Relaxed structures from a DFT study of HNEt2 adsorbed on amorphous HfO2 with 6.7 OH per nm²

They can include metastable forms and reference structures, such as a clean host or a free molecule. Learned potentials proposed many of the starting structures, and made any amorphous part.

A slab (C4H25Hf28NO63), relaxed in r2SCAN+rVV10 with the first 49 atoms held:
121
Lattice="11.0452 0 0 -0.3012 10.8186 0 0 0 34" pbc="T T F"
H 3.936 6.808 5
O 4.146 7.473 5.655
H 0.503 1.544 6.021
H 2.618 3.776 6.006
O 1.034 0.885 6.479
O 1.971 3.436 6.627
H 6.892 8.544 6.691
O 1.544 9.102 6.869
O 9.528 8.735 7.066
Hf 3.057 7.979 7.209
H 4.377 10.627 7.22
O 2.018 6.307 7.3
O 4.565 9.685 7.311
O 6.901 8.257 7.61
Hf -0.088 9.996 7.559
O 10.165 4.413 7.75
Hf 2.333 1.742 7.914
O 4.261 1.958 7.916
Hf 1.026 4.792 7.981
H 6.879 6.044 7.958
O 9.872 0.572 8.287
O 6.962 5.309 8.578
O 7.571 2.533 8.751
Hf 8.725 8.243 8.782
O 1.72 0.124 8.932
Hf 5.617 9.168 9.042
O 1.548 3.061 9.13
Hf 8.717 4.309 9.109
O 3.958 7.954 9.117
Hf 5.618 2.347 9.356
O 9.403 6.454 9.389
O 10.53 9.066 9.431
O 5.564 0.263 9.567
Hf 8.797 1.012 9.78
O 7.66 9.826 9.836
O 0.983 5.385 9.872
O 5.046 4.194 9.951
O 6.887 7.56 9.973
O 9.74 2.813 10.215
Hf 6.206 5.764 10.69
O 1.466 8.172 10.661
Hf 0.733 10.249 10.7
Hf -0.152 6.857 10.828
Hf 0.517 3.438 10.92
O 7.726 4.499 10.956
O 4.279 2.079 11.061
O 6.846 1.814 11.203
Hf 3.387 7.977 11.179
O 5.192 9.052 11.168
O 9.969 0.161 11.244
O 0.99 1.48 11.339
O 4.176 6.113 11.333
O 2.794 10.161 11.54
Hf 5.181 0.298 11.639
O 10.294 5.041 11.588
Hf 4.029 3.994 11.773
O 9.397 8.09 11.798
Hf 7.369 8.725 11.77
O 2.085 3.889 12.16
O 6.726 6.899 12.475
Hf 7.482 3.117 12.604
O 5.781 4.246 12.606
O 6.675 10.467 12.557
O 0.451 9.895 12.72
O 0.389 6.866 12.921
Hf 10.776 1.059 12.969
O 8.85 1.709 13.246
O -0.083 3.156 13.207
O 3.011 8.112 13.251
O 4.378 0.196 13.501
Hf 10.226 5.152 13.571
Hf 10.15 8.581 13.742
Hf 2.236 10.077 13.742
O 8.281 4.701 13.787
H 5.819 4.828 13.927
O 7.947 8.759 13.872
O 3.2 5.225 14.016
O 1.544 1.234 14.079
Hf 1.852 3.316 14.144
O 6.567 1.901 14.151
O 3.896 2.881 14.242
Hf 7.946 0.155 14.261
Hf 7.415 6.685 14.372
Hf 1.919 6.806 14.382
O 9.66 10.504 14.354
O 9.456 6.825 14.632
O 0.74 5.035 14.823
O 5.902 5.26 14.855
O 0.979 8.615 14.868
Hf 4.901 1.323 15.059
H 8.4 3.121 15.55
O 6.048 10.586 15.619
H 10.061 2.57 15.714
O 3.073 10.677 15.694
Hf 4.178 4.668 15.773
H 5.91 9.643 15.824
O 6.591 7.609 15.95
C 9.093 2.621 16.225
O 2.348 3.565 16.241
O 2.949 6.44 16.181
N 8.619 1.231 16.384
H 2.447 10.725 16.421
H 6.017 7.086 16.531
H 8.485 9.282 16.545
H 10.477 0.341 16.644
O 5.012 2.765 16.633
H 1.678 4.159 16.6
H 7.721 1.264 16.865
H 3.158 6.891 17.002
C 9.539 0.408 17.201
H 9.458 4.466 17.256
C 9.216 3.431 17.507
O 4.893 5.488 17.493
C 8.676 9.844 17.461
H 4.817 2.705 17.57
H 5.66 5.097 17.918
H 7.73 9.89 18.005
H 8.268 3.434 18.054
H 9.381 9.263 18.057
H 9.744 0.904 18.155
H 9.997 3.063 18.174

A slab (C4H25Hf28NO63), relaxed in r2SCAN+rVV10 with the first 49 atoms held:
121
Lattice="11.0452 0 0 -0.3012 10.8186 0 0 0 34" pbc="T T F"
H 3.936 6.808 5
O 4.146 7.473 5.655
H 0.503 1.544 6.021
H 2.618 3.776 6.006
O 1.034 0.885 6.479
O 1.971 3.436 6.627
H 6.892 8.544 6.691
O 1.544 9.102 6.869
O 9.528 8.735 7.066
Hf 3.057 7.979 7.209
H 4.377 10.627 7.22
O 2.018 6.307 7.3
O 4.565 9.685 7.311
O 6.901 8.257 7.61
Hf -0.088 9.996 7.559
O 10.165 4.413 7.75
Hf 2.333 1.742 7.914
O 4.261 1.958 7.916
Hf 1.026 4.792 7.981
H 6.879 6.044 7.958
O 9.872 0.572 8.287
O 6.962 5.309 8.578
O 7.571 2.533 8.751
Hf 8.725 8.243 8.782
O 1.72 0.124 8.932
Hf 5.617 9.168 9.042
O 1.548 3.061 9.13
Hf 8.717 4.309 9.109
O 3.958 7.954 9.117
Hf 5.618 2.347 9.356
O 9.403 6.454 9.389
O 10.53 9.066 9.431
O 5.564 0.263 9.567
Hf 8.797 1.012 9.78
O 7.66 9.826 9.836
O 0.983 5.385 9.872
O 5.046 4.194 9.951
O 6.887 7.56 9.973
O 9.74 2.813 10.215
Hf 6.206 5.764 10.69
O 1.466 8.172 10.661
Hf 0.733 10.249 10.7
Hf -0.152 6.857 10.828
Hf 0.517 3.438 10.92
O 7.726 4.499 10.956
O 4.279 2.079 11.061
O 6.846 1.814 11.203
Hf 3.387 7.977 11.179
O 5.192 9.052 11.168
O 9.968 0.161 11.244
O 0.99 1.48 11.339
O 4.176 6.112 11.333
O 2.794 10.161 11.54
Hf 5.181 0.298 11.639
O 10.294 5.041 11.589
Hf 4.029 3.994 11.773
O 9.397 8.09 11.798
Hf 7.369 8.725 11.769
O 2.085 3.888 12.16
O 6.726 6.898 12.475
Hf 7.482 3.116 12.605
O 5.781 4.245 12.606
O 6.675 10.467 12.556
O 0.451 9.895 12.719
O 0.389 6.866 12.921
Hf 10.776 1.058 12.969
O 8.85 1.709 13.248
O -0.083 3.156 13.208
O 3.011 8.112 13.251
O 4.378 0.196 13.501
Hf 10.225 5.152 13.572
Hf 10.15 8.58 13.741
Hf 2.236 10.077 13.742
O 8.281 4.7 13.787
H 5.819 4.827 13.927
O 7.947 8.758 13.871
O 3.2 5.223 14.016
O 1.544 1.233 14.079
Hf 1.852 3.316 14.145
O 6.567 1.899 14.152
O 3.896 2.88 14.244
Hf 7.945 0.154 14.261
Hf 7.415 6.684 14.372
Hf 1.92 6.805 14.382
O 9.66 10.502 14.353
O 9.456 6.824 14.632
O 0.74 5.035 14.823
O 5.902 5.259 14.855
O 0.979 8.615 14.868
Hf 4.901 1.321 15.06
H 8.387 3.113 15.559
O 6.048 10.582 15.618
H 10.052 2.577 15.735
O 3.071 10.677 15.695
Hf 4.178 4.667 15.772
H 5.911 9.639 15.823
O 6.589 7.609 15.948
C 9.08 2.617 16.238
O 2.348 3.565 16.242
O 2.949 6.439 16.18
N 8.618 1.222 16.388
H 2.445 10.727 16.421
H 6.015 7.087 16.529
H 8.503 9.274 16.538
H 10.484 0.344 16.636
O 5.013 2.764 16.634
H 1.678 4.16 16.6
H 7.722 1.243 16.873
H 3.16 6.891 17.001
C 9.549 0.402 17.198
H 9.425 4.46 17.282
C 9.182 3.422 17.525
O 4.894 5.487 17.492
C 8.697 9.833 17.455
H 4.818 2.706 17.571
H 5.66 5.095 17.917
H 9.41 9.254 18.044
H 7.754 9.871 18.006
H 8.225 3.421 18.055
H 9.755 0.896 18.154
H 9.953 3.054 18.202

A slab (C4H25Hf28NO63), relaxed in r2SCAN+rVV10 with the first 49 atoms held:
121
Lattice="11.0452 0 0 -0.3012 10.8186 0 0 0 34" pbc="T T F"
H 3.936 6.808 5
O 4.146 7.473 5.655
H 0.503 1.544 6.021
H 2.618 3.776 6.006
O 1.034 0.885 6.479
O 1.971 3.436 6.627
H 6.892 8.544 6.691
O 1.544 9.102 6.869
O 9.528 8.735 7.066
Hf 3.057 7.979 7.209
H 4.377 10.627 7.22
O 2.018 6.307 7.3
O 4.565 9.685 7.311
O 6.901 8.257 7.61
Hf -0.088 9.996 7.559
O 10.165 4.413 7.75
Hf 2.333 1.742 7.914
O 4.261 1.958 7.916
Hf 1.026 4.792 7.981
H 6.879 6.044 7.958
O 9.872 0.572 8.287
O 6.962 5.309 8.578
O 7.571 2.533 8.751
Hf 8.725 8.243 8.782
O 1.72 0.124 8.932
Hf 5.617 9.168 9.042
O 1.548 3.061 9.13
Hf 8.717 4.309 9.109
O 3.958 7.954 9.117
Hf 5.618 2.347 9.356
O 9.403 6.454 9.389
O 10.53 9.066 9.431
O 5.564 0.263 9.567
Hf 8.797 1.012 9.78
O 7.66 9.826 9.836
O 0.983 5.385 9.872
O 5.046 4.194 9.951
O 6.887 7.56 9.973
O 9.74 2.813 10.215
Hf 6.206 5.764 10.69
O 1.466 8.172 10.661
Hf 0.733 10.249 10.7
Hf -0.152 6.857 10.828
Hf 0.517 3.438 10.92
O 7.726 4.499 10.956
O 4.279 2.079 11.061
O 6.846 1.814 11.203
Hf 3.387 7.977 11.179
O 5.192 9.052 11.168
O 9.964 0.164 11.247
O 0.988 1.481 11.341
O 4.175 6.112 11.333
O 2.794 10.162 11.539
Hf 5.18 0.299 11.641
O 10.295 5.039 11.59
Hf 4.028 3.995 11.775
O 9.396 8.09 11.796
Hf 7.368 8.724 11.769
O 2.083 3.887 12.161
O 6.726 6.897 12.476
Hf 7.479 3.114 12.607
O 5.78 4.246 12.607
O 6.676 10.467 12.553
O 0.451 9.894 12.717
O 0.388 6.867 12.919
Hf 10.775 1.058 12.968
O -0.086 3.154 13.22
O 3.011 8.113 13.249
O 8.851 1.715 13.27
O 4.376 0.192 13.503
Hf 10.224 5.152 13.572
Hf 10.149 8.578 13.741
Hf 2.234 10.075 13.742
O 8.282 4.695 13.793
H 5.817 4.827 13.932
O 7.943 8.758 13.871
O 3.202 5.225 14.015
O 1.538 1.232 14.084
O 6.552 1.89 14.129
Hf 1.851 3.316 14.147
O 3.891 2.879 14.245
Hf 7.936 0.15 14.263
O 9.663 10.496 14.35
Hf 7.413 6.683 14.373
Hf 1.919 6.806 14.38
O 9.453 6.823 14.63
O 0.742 5.042 14.818
O 5.9 5.26 14.86
O 0.979 8.614 14.867
Hf 4.899 1.32 15.062
H 8.373 3.104 15.517
O 6.056 10.594 15.624
O 3.074 10.67 15.694
Hf 4.172 4.67 15.777
H 5.913 9.654 15.836
H 9.789 1.156 16.044
O 6.595 7.611 15.954
O 2.334 3.579 16.243
O 2.945 6.443 16.181
N 8.805 1.22 16.307
H 2.454 10.714 16.426
C 8.478 2.649 16.5
H 6.019 7.089 16.533
O 4.967 2.766 16.632
H 1.671 4.19 16.587
H 8.291 9.253 16.681
H 10.502 3.327 16.843
H 7.49 2.7 16.964
H 3.152 6.896 17.002
H 9.921 9.834 17.083
C 9.513 3.423 17.303
H 9.263 4.487 17.31
C 8.875 9.837 17.398
C 8.648 0.433 17.55
O 4.895 5.493 17.493
H 4.838 2.707 17.581
H 7.581 0.416 17.78
H 5.658 5.106 17.927
H 9.588 3.091 18.34
H 9.163 0.932 18.378
H 8.806 9.315 18.353

A slab (C4H25Hf28NO63), relaxed in r2SCAN+rVV10 with the first 49 atoms held:
121
Lattice="11.0452 0 0 -0.3012 10.8186 0 0 0 34" pbc="T T F"
H 3.936 6.808 5
O 4.146 7.473 5.655
H 0.503 1.544 6.021
H 2.618 3.776 6.006
O 1.034 0.885 6.479
O 1.971 3.436 6.627
H 6.892 8.544 6.691
O 1.544 9.102 6.869
O 9.528 8.735 7.066
Hf 3.057 7.979 7.209
H 4.377 10.627 7.22
O 2.018 6.307 7.3
O 4.565 9.685 7.311
O 6.901 8.257 7.61
Hf -0.088 9.996 7.559
O 10.165 4.413 7.75
Hf 2.333 1.742 7.914
O 4.261 1.958 7.916
Hf 1.026 4.792 7.981
H 6.879 6.044 7.958
O 9.872 0.572 8.287
O 6.962 5.309 8.578
O 7.571 2.533 8.751
Hf 8.725 8.243 8.782
O 1.72 0.124 8.932
Hf 5.617 9.168 9.042
O 1.548 3.061 9.13
Hf 8.717 4.309 9.109
O 3.958 7.954 9.117
Hf 5.618 2.347 9.356
O 9.403 6.454 9.389
O 10.53 9.066 9.431
O 5.564 0.263 9.567
Hf 8.797 1.012 9.78
O 7.66 9.826 9.836
O 0.983 5.385 9.872
O 5.046 4.194 9.951
O 6.887 7.56 9.973
O 9.74 2.813 10.215
Hf 6.206 5.764 10.69
O 1.466 8.172 10.661
Hf 0.733 10.249 10.7
Hf -0.152 6.857 10.828
Hf 0.517 3.438 10.92
O 7.726 4.499 10.956
O 4.279 2.079 11.061
O 6.846 1.814 11.203
Hf 3.387 7.977 11.179
O 5.192 9.052 11.168
O 9.96 0.166 11.251
O 0.987 1.48 11.34
O 4.175 6.112 11.334
O 2.794 10.161 11.536
Hf 5.18 0.297 11.637
O 10.296 5.04 11.59
Hf 4.029 3.993 11.775
O 9.397 8.09 11.796
Hf 7.367 8.725 11.768
O 2.084 3.889 12.16
O 6.724 6.9 12.475
Hf 7.48 3.115 12.612
O 5.781 4.244 12.609
O 6.673 10.467 12.555
O 0.452 9.895 12.717
O 0.39 6.866 12.919
Hf 10.774 1.06 12.973
O -0.085 3.157 13.215
O 8.851 1.716 13.284
O 3.012 8.116 13.251
O 4.37 0.206 13.495
Hf 10.224 5.15 13.572
Hf 10.151 8.579 13.738
Hf 2.235 10.079 13.739
O 8.277 4.709 13.772
H 5.817 4.839 13.925
O 7.944 8.756 13.87
O 3.201 5.23 14.015
O 1.543 1.235 14.078
Hf 1.85 3.319 14.144
O 6.568 1.899 14.162
O 3.894 2.887 14.233
Hf 7.942 0.145 14.264
O 9.663 10.496 14.343
Hf 7.42 6.687 14.372
Hf 1.919 6.808 14.381
O 9.459 6.824 14.631
O 0.743 5.04 14.823
O 5.899 5.273 14.853
O 0.977 8.616 14.867
Hf 4.894 1.328 15.057
O 6.011 10.571 15.595
H 8.513 3.383 15.712
O 3.065 10.679 15.693
Hf 4.178 4.673 15.77
H 5.852 9.63 15.788
H 10.445 1.707 15.959
O 6.623 7.61 15.972
O 2.347 3.569 16.241
O 2.949 6.443 16.181
H 2.43 10.738 16.411
N 8.63 0.825 16.488
H 6.046 7.087 16.549
O 4.997 2.768 16.633
C 9.068 3.242 16.64
H 1.679 4.17 16.593
H 8.143 9.533 16.619
C 9.666 1.853 16.714
H 9.849 4.004 16.694
H 7.765 1.146 16.919
H 9.745 10.184 16.943
H 3.159 6.894 17.002
C 8.681 10.344 17.123
H 8.377 3.412 17.472
O 4.894 5.489 17.493
H 4.788 2.707 17.567
H 10.144 1.698 17.689
H 5.657 5.086 17.912
C 8.342 10.301 18.602
H 7.263 10.396 18.746
H 8.65 9.348 19.035
H 9.139 0.282 19.157

A slab (C4H25Hf28NO63), relaxed in r2SCAN+rVV10 with the first 49 atoms held:
121
Lattice="11.0452 0 0 -0.3012 10.8186 0 0 0 34" pbc="T T F"
H 3.936 6.808 5
O 4.146 7.473 5.655
H 0.503 1.544 6.021
H 2.618 3.776 6.006
O 1.034 0.885 6.479
O 1.971 3.436 6.627
H 6.892 8.544 6.691
O 1.544 9.102 6.869
O 9.528 8.735 7.066
Hf 3.057 7.979 7.209
H 4.377 10.627 7.22
O 2.018 6.307 7.3
O 4.565 9.685 7.311
O 6.901 8.257 7.61
Hf -0.088 9.996 7.559
O 10.165 4.413 7.75
Hf 2.333 1.742 7.914
O 4.261 1.958 7.916
Hf 1.026 4.792 7.981
H 6.879 6.044 7.958
O 9.872 0.572 8.287
O 6.962 5.309 8.578
O 7.571 2.533 8.751
Hf 8.725 8.243 8.782
O 1.72 0.124 8.932
Hf 5.617 9.168 9.042
O 1.548 3.061 9.13
Hf 8.717 4.309 9.109
O 3.958 7.954 9.117
Hf 5.618 2.347 9.356
O 9.403 6.454 9.389
O 10.53 9.066 9.431
O 5.564 0.263 9.567
Hf 8.797 1.012 9.78
O 7.66 9.826 9.836
O 0.983 5.385 9.872
O 5.046 4.194 9.951
O 6.887 7.56 9.973
O 9.74 2.813 10.215
Hf 6.206 5.764 10.69
O 1.466 8.172 10.661
Hf 0.733 10.249 10.7
Hf -0.152 6.857 10.828
Hf 0.517 3.438 10.92
O 7.726 4.499 10.956
O 4.279 2.079 11.061
O 6.846 1.814 11.203
Hf 3.387 7.977 11.179
O 5.192 9.052 11.168
O 9.961 0.167 11.261
O 0.986 1.482 11.343
O 4.176 6.115 11.335
O 2.792 10.182 11.549
Hf 5.154 0.299 11.637
O 10.293 5.041 11.595
Hf 7.386 8.693 11.744
Hf 4.034 3.989 11.793
O 9.41 8.095 11.798
O 2.082 3.912 12.151
O 6.745 6.886 12.468
O 6.699 10.459 12.482
Hf 7.491 3.133 12.59
O 5.798 4.269 12.6
O 0.45 9.909 12.731
O 0.397 6.872 12.918
Hf 10.786 1.063 12.988
O -0.07 3.157 13.217
O 3.018 8.118 13.243
O 8.861 1.73 13.266
O 4.446 0.122 13.532
Hf 10.239 5.156 13.58
O 8.3 4.691 13.826
Hf 10.164 8.603 13.757
O 7.94 8.765 13.846
Hf 2.255 10.091 13.761
H 5.817 4.885 13.902
O 3.218 5.222 14.02
Hf 7.903 0.134 14.139
O 1.557 1.23 14.079
O 6.556 1.872 14.057
O 3.891 2.849 14.132
Hf 1.865 3.327 14.135
Hf 7.442 6.702 14.382
Hf 1.935 6.807 14.373
O 9.623 10.526 14.4
O 9.481 6.84 14.626
O 0.762 5.039 14.822
O 5.899 5.327 14.827
O 0.996 8.629 14.862
Hf 4.91 1.386 15.055
H 8.336 2.818 15.657
O 3.104 10.742 15.707
O 6.227 10.74 15.705
Hf 4.215 4.711 15.793
O 6.722 7.587 16.02
H 6.105 9.826 16.016
H 10.661 2.215 16.224
O 2.433 3.532 16.21
O 2.95 6.478 16.172
H 2.785 0.023 16.435
O 5.156 2.891 16.51
H 6.127 7.083 16.597
C 8.587 2.556 16.687
H 1.757 4.058 16.655
H 8.361 1.492 16.831
H 10.314 3.865 16.772
C 10.069 2.809 16.927
H 6.06 3.028 16.94
H 3.149 6.939 16.989
H 7.814 4.297 17.414
N 7.655 3.3 17.549
O 4.916 5.594 17.478
H 10.387 2.522 17.931
H 5.484 5.088 18.062
C 7.773 2.976 18.975
H 7.624 1.897 19.068
H 8.774 3.197 19.367
H 5.722 3.466 19.453
H 6.867 4.803 19.703
C 6.731 3.721 19.786
H 6.811 3.467 20.844
